Crystal record: TaMoRh6 (P-6m2)

The starting structure is a guess, made by putting other elements into a known structure and scaling its cell.

Our DFT code relaxed the cell in r2SCAN, with our DFT code's soft PAW datasets, plane waves to 500 eV, Gaussian smearing of 0.1 eV. A copy was also relaxed with PBEsol (our DFT code).

Computing times, on virtual CPUs of a shared AMD EPYC server
Method | k-points | One run
r2SCAN (our DFT code) | 7×7×8 | 68 s on 1 CPU
PBEsol (our DFT code) | 7×7×8 | 44 s on 1 CPU
SCAN (VASP) | 7×7×8 | not given
MS1 (VASP) | 7×7×8 | not given
HSE06 (our DFT code) | 6×6×7 | 56 s on 6 CPUs
PBEsol+DMFT (w2dynamics) | 10×10×10 | not given
One run is the wall time to compute the 8-atom cell from scratch, at fixed geometry with those k-points, plus any analysis of its bands, orbitals and charges, which differs between methods. DMFT's k-points and times are for primitive cells, which can have fewer atoms, and one run covers its bands and all the iterations of its loop.

The resistivity is only the part that phonons cause in a perfect, ordered crystal, by the Boltzmann equation with harmonic phonons and no thermal expansion. In tests, half of 74 compounds measured 1.1 to 2 times r2SCAN's value, or 1.2 to 2.1 times PBEsol's, in part from their defects. A quarter measured more, carbides often several times as much, and a few about a third less than was computed. Spin-orbit coupling is left out, and can matter with Ta: in tests with Ta, W, Re, Ir and Pt, leaving it out put the resistivity 4 to 36% low. The mean over directions is the inverse of the mean conductivity, and is near a polycrystal's value.

The crystal is hexagonal (P-6m2). Its primitive cell in extended XYZ format, in Å:
8
Lattice="5.4806 0 0 -2.7403 4.7463 0 0 0 4.3701" pbc="T T T"
Mo 0 3.164 2.185
Rh 1.367 2.375 0
Rh -1.367 2.375 0
Rh 0 4.742 0
Rh 4.088 0.804 2.185
Rh 1.393 0.804 2.185
Rh 2.74 3.138 2.185
Ta 0 0 0

Property | Method and value
Formation energy (eV/atom) | r2SCAN gives −0.446, PBEsol gives −0.441
Volume per atom (Å³) | r2SCAN gives 14.21, PBEsol gives 14.01
Resistivity from phonons at 300 K (mean over directions), in μΩ cm | r2SCAN gives 14.6, PBEsol gives 13.0
Bulk modulus (GPa) | PBEsol gives 300

It has no band gap in r2SCAN, and the states at the Fermi level are mainly Rh d. It has none in HSE06 either. Dynamical mean-field theory (PBEsol+DMFT in w2dynamics; U = 3.2 eV and J = 0.53 eV on Mo d; U = 4.5 eV and J = 0.67 eV on Rh d) describes the paramagnet at 600 K. Such results depend on U and J. The paramagnet is a Fermi liquid. It has a mass enhancement of 1.2 and no large unscreened d moment.

At 0 K, r2SCAN finds no imaginary vibration in a supercell of 96 atoms.